Relaxed structures: P4/nmm LaOBr(001) on P-4m2 InGaP2(100) [zincblende (110)]

4 cells of LaOBr(001) on 3 of InGaP2(100), with [110] along [001]; the film is strained by +2.0% and −2.6% in the plane and +0.9% along its normal. The learned potential PET-MAD placed the film on the substrate, for up to three pairs of terminations. DFT then relaxed up to 6 Å on each side of the interface, with the rest of the substrate held and the rest of the film rigid, and the same atoms of each slab alone.

The interface (24 Br, 18 Ga, 18 In, 24 La, 24 O and 36 P atoms), relaxed in r2SCAN+rVV10:
144
Lattice="0 5.7092 0 -11.954 0 0 0 0 60.48" pbc="T T F"
P -7.974 1.449 7.338
P -3.989 1.449 7.338
P -0.005 1.449 7.338
Ga -9.965 2.497 8.033
Ga -5.981 2.497 8.033
Ga -1.996 2.497 8.033
In -11.952 0.016 9.475
In -7.968 0.016 9.475
In -3.983 0.016 9.475
P -9.962 4.179 9.65
P -5.977 4.179 9.65
P -1.992 4.179 9.65
P -11.952 1.523 11.559
P -7.968 1.523 11.559
P -3.983 1.523 11.559
Ga -9.959 2.837 11.624
Ga -5.975 2.837 11.624
Ga -1.99 2.837 11.624
In -7.969 0 13.582
In -3.985 0 13.582
In 0 0 13.582
P -9.962 4.161 13.582
P -5.977 4.161 13.582
P -1.992 4.161 13.582
P -7.969 1.548 15.575
P -3.985 1.548 15.575
P 0 1.548 15.575
Ga -9.962 2.855 15.575
Ga -5.977 2.855 15.575
Ga -1.992 2.855 15.575
In -7.969 0 17.567
In -3.985 0 17.567
In 0 0 17.567
P -9.962 4.161 17.567
P -5.977 4.161 17.567
P -1.992 4.161 17.567
P -7.969 1.548 19.559
P -3.985 1.548 19.559
P 0 1.548 19.559
Ga -9.962 2.855 19.559
Ga -5.977 2.855 19.559
Ga -1.992 2.855 19.559
In -7.969 0 21.552
In -3.985 0 21.552
In 0 0 21.552
P -9.962 4.161 21.552
P -5.977 4.161 21.552
P -1.992 4.161 21.552
P -7.969 1.548 23.544
P -3.985 1.548 23.544
P 0 1.548 23.544
Ga -9.962 2.855 23.544
Ga -5.977 2.855 23.544
Ga -1.992 2.855 23.544
In -7.97 0 25.534
In -3.986 0.001 25.535
P -9.962 4.142 25.534
P -1.995 4.143 25.533
P -5.978 4.151 25.525
In -0.001 5.696 25.519
P -0.003 1.526 27.549
P -7.97 1.567 27.55
P -3.988 1.571 27.549
Ga -9.973 2.856 27.554
Ga -5.979 2.897 27.562
Ga -1.986 2.86 27.555
In -0.002 5.301 29.135
In -7.999 5.362 29.153
In -3.962 5.372 29.158
P -5.978 4.021 29.632
P -9.957 3.93 29.653
P -2.005 3.937 29.653
Br -3.161 0.027 32.64
Br -8.986 0.028 32.657
Br -0.084 2.793 32.698
Br -6.081 2.773 32.803
La -9.053 2.828 34.267
La -3.091 2.828 34.263
La -6.074 5.681 34.293
La -0.092 5.685 34.268
O -10.554 4.261 35.448
O -1.591 4.261 35.443
O -10.554 1.397 35.459
O -7.577 1.397 35.491
O -4.566 1.397 35.485
O -1.591 1.398 35.453
O -7.576 4.257 35.475
O -4.566 4.257 35.471
La -0.095 2.829 36.649
La -6.071 2.826 36.668
La -9.063 5.683 36.678
La -3.08 5.683 36.675
Br -9.06 2.828 38.167
Br -3.083 2.828 38.167
Br -6.072 5.682 38.167
Br -0.095 5.682 38.167
Br -6.072 2.829 40.22
Br -0.095 2.829 40.22
Br -9.061 5.684 40.22
Br -3.084 5.684 40.22
La -9.062 2.829 41.728
La -3.085 2.829 41.728
La -6.074 5.684 41.728
La -0.097 5.684 41.728
O -10.558 1.402 42.926
O -7.568 1.402 42.929
O -4.581 1.402 42.926
O -1.591 1.402 42.929
O -10.557 4.256 42.929
O -7.569 4.257 42.926
O -4.58 4.256 42.929
O -1.592 4.257 42.926
La -6.072 2.831 44.126
La -0.095 2.831 44.126
La -9.061 5.686 44.126
La -3.084 5.686 44.126
Br -9.06 2.828 45.635
Br -3.083 2.828 45.635
Br -6.072 5.682 45.635
Br -0.095 5.682 45.635
Br -6.072 2.829 47.687
Br -0.095 2.829 47.687
Br -9.061 5.684 47.687
Br -3.084 5.684 47.687
La -9.063 2.832 49.187
La -3.086 2.832 49.187
La -6.075 5.686 49.187
La -0.098 5.686 49.187
O -10.554 1.404 50.393
O -7.562 1.402 50.394
O -4.577 1.404 50.393
O -1.585 1.402 50.394
O -10.551 4.257 50.394
O -7.566 4.258 50.393
O -4.574 4.257 50.394
O -1.589 4.258 50.393
La -6.071 2.83 51.593
La -0.094 2.83 51.593
La -9.059 5.685 51.593
La -3.082 5.685 51.593
Br -9.061 2.829 53.193
Br -3.084 2.829 53.193
Br -6.072 5.683 53.193
Br -0.095 5.683 53.193

The strained slab of P4/nmm LaOBr(001) alone (24 Br, 24 La and 24 O atoms), relaxed in r2SCAN+rVV10:
72
Lattice="0 5.7092 0 -11.954 0 0 0 0 33.6" pbc="T T F"
Br -6.074 2.825 6.542
Br -0.097 2.825 6.542
Br -9.063 5.679 6.541
Br -3.085 5.68 6.542
La -9.063 2.826 8.137
La -3.085 2.826 8.137
La -6.075 5.681 8.137
La -0.097 5.681 8.137
O -10.556 1.397 9.335
O -7.568 1.397 9.335
O -4.579 1.397 9.335
O -1.591 1.398 9.335
O -10.556 4.251 9.335
O -7.568 4.251 9.335
O -4.58 4.253 9.335
O -1.591 4.253 9.334
La -6.073 2.825 10.533
La -0.096 2.825 10.534
La -9.062 5.679 10.534
La -3.086 5.68 10.534
Br -9.062 2.824 12.041
Br -3.085 2.824 12.041
Br -6.074 5.679 12.041
Br -0.097 5.679 12.041
Br -6.074 2.825 14.094
Br -0.097 2.825 14.094
Br -9.063 5.68 14.094
Br -3.086 5.68 14.094
La -9.064 2.825 15.602
La -3.087 2.825 15.602
La -6.076 5.68 15.602
La -0.099 5.68 15.602
O -10.56 1.398 16.8
O -7.57 1.398 16.803
O -4.583 1.398 16.8
O -1.593 1.398 16.803
O -10.559 4.253 16.803
O -7.571 4.253 16.8
O -4.582 4.253 16.803
O -1.594 4.253 16.8
La -6.074 2.827 18
La -0.097 2.827 18
La -9.063 5.682 18
La -3.086 5.682 18
Br -9.062 2.824 19.509
Br -3.085 2.824 19.509
Br -6.074 5.679 19.509
Br -0.097 5.679 19.509
Br -6.074 2.825 21.561
Br -0.097 2.825 21.561
Br -9.063 5.68 21.561
Br -3.086 5.68 21.561
La -9.066 2.828 23.061
La -3.089 2.828 23.061
La -6.077 5.683 23.061
La -0.1 5.683 23.061
O -10.556 1.4 24.267
O -7.564 1.399 24.268
O -4.58 1.4 24.267
O -1.587 1.399 24.268
O -10.553 4.253 24.268
O -7.568 4.255 24.267
O -4.576 4.253 24.268
O -1.591 4.255 24.267
La -6.073 2.827 25.467
La -0.096 2.827 25.467
La -9.061 5.681 25.467
La -3.084 5.681 25.467
Br -9.063 2.825 27.067
Br -3.086 2.825 27.067
Br -6.074 5.679 27.067
Br -0.097 5.679 27.067

The interface (24 Br, 18 Ga, 18 In, 24 La, 24 O and 36 P atoms), relaxed in r2SCAN+rVV10:
144
Lattice="0 5.7092 0 -11.954 0 0 0 0 60.48" pbc="T T F"
P -9.967 3.951 7.301
P -5.983 3.951 7.301
P -1.998 3.951 7.301
In -7.976 5.305 7.868
In -3.991 5.305 7.868
In -0.006 5.305 7.868
P -7.969 1.534 9.441
P -3.984 1.534 9.441
P 0.001 1.534 9.441
Ga -9.96 2.845 9.412
Ga -5.975 2.845 9.412
Ga -1.99 2.845 9.412
P -9.962 4.134 11.441
P -5.978 4.134 11.441
P -1.993 4.134 11.441
In -7.968 5.697 11.473
In -3.984 5.697 11.473
In 0.001 5.697 11.473
P -7.969 1.548 13.442
P -3.985 1.548 13.442
P 0 1.548 13.442
Ga -9.962 2.855 13.442
Ga -5.977 2.855 13.442
Ga -1.992 2.855 13.442
In -7.969 0 15.434
In -3.985 0 15.434
In 0 0 15.434
P -9.962 4.161 15.434
P -5.977 4.161 15.434
P -1.992 4.161 15.434
P -7.969 1.548 17.427
P -3.985 1.548 17.427
P 0 1.548 17.427
Ga -9.962 2.855 17.427
Ga -5.977 2.855 17.427
Ga -1.992 2.855 17.427
In -7.969 0 19.419
In -3.985 0 19.419
In 0 0 19.419
P -9.962 4.161 19.419
P -5.977 4.161 19.419
P -1.992 4.161 19.419
P -7.969 1.548 21.411
P -3.985 1.548 21.411
P 0 1.548 21.411
Ga -9.962 2.855 21.411
Ga -5.977 2.855 21.411
Ga -1.992 2.855 21.411
In -7.969 0 23.404
In -3.985 0 23.404
In 0 0 23.404
P -9.962 4.161 23.404
P -5.977 4.161 23.404
P -1.992 4.161 23.404
P -7.971 1.524 25.43
P -3.988 1.525 25.424
P -0.002 1.524 25.43
Ga -9.965 2.842 25.364
Ga -5.981 2.837 25.358
Ga -1.992 2.838 25.361
P -9.96 4.206 27.327
P -5.984 4.157 27.343
P -1.999 4.186 27.331
In -7.957 0.024 27.511
In -4 0.007 27.489
In -0.009 0.03 27.517
Ga -9.954 2.517 28.932
Ga -5.98 2.453 28.947
Ga -2.014 2.487 28.931
P -7.986 1.44 29.646
P -3.986 1.401 29.631
P -11.952 1.494 29.618
Br -6.349 0.047 32.679
Br -9.429 2.973 32.652
Br -3.357 2.986 32.708
Br -0.449 0.02 32.762
La -9.384 0.078 34.26
La -3.397 0.079 34.274
La -6.384 2.934 34.264
La -0.419 2.932 34.286
O -7.886 1.507 35.443
O -10.864 1.504 35.463
O -4.899 1.51 35.46
O -1.911 1.506 35.479
O -10.864 4.358 35.476
O -7.886 4.36 35.452
O -4.899 4.359 35.471
O -1.912 4.358 35.495
La -6.392 0.079 36.654
La -0.411 0.077 36.669
La -9.375 2.933 36.663
La -3.404 2.934 36.676
Br -9.379 0.078 38.17
Br -3.402 0.078 38.17
Br -6.39 2.933 38.17
Br -0.413 2.933 38.17
Br -6.39 0.079 40.223
Br -0.413 0.079 40.223
Br -9.379 2.934 40.223
Br -3.402 2.934 40.223
La -9.38 0.08 41.731
La -3.403 0.08 41.731
La -6.392 2.934 41.731
La -0.415 2.934 41.731
O -10.875 1.507 42.932
O -7.888 1.507 42.929
O -4.898 1.507 42.932
O -1.911 1.507 42.929
O -10.876 4.362 42.929
O -7.886 4.361 42.932
O -4.899 4.362 42.929
O -1.909 4.361 42.932
La -6.391 0.081 44.13
La -0.414 0.081 44.13
La -9.379 2.936 44.13
La -3.402 2.936 44.13
Br -9.379 0.078 45.638
Br -3.402 0.078 45.638
Br -6.39 2.933 45.638
Br -0.413 2.933 45.638
Br -6.39 0.079 47.69
Br -0.413 0.079 47.69
Br -9.379 2.934 47.69
Br -3.402 2.934 47.69
La -9.382 0.082 49.19
La -3.405 0.082 49.19
La -6.393 2.937 49.19
La -0.416 2.937 49.19
O -10.869 1.507 50.397
O -7.884 1.509 50.396
O -4.892 1.507 50.397
O -1.907 1.509 50.396
O -10.873 4.363 50.396
O -7.881 4.362 50.397
O -4.896 4.363 50.396
O -1.904 4.362 50.397
La -6.389 0.081 51.596
La -0.412 0.081 51.596
La -9.377 2.935 51.596
La -3.401 2.935 51.596
Br -9.379 0.079 53.196
Br -3.402 0.079 53.196
Br -6.39 2.933 53.196
Br -0.413 2.933 53.196
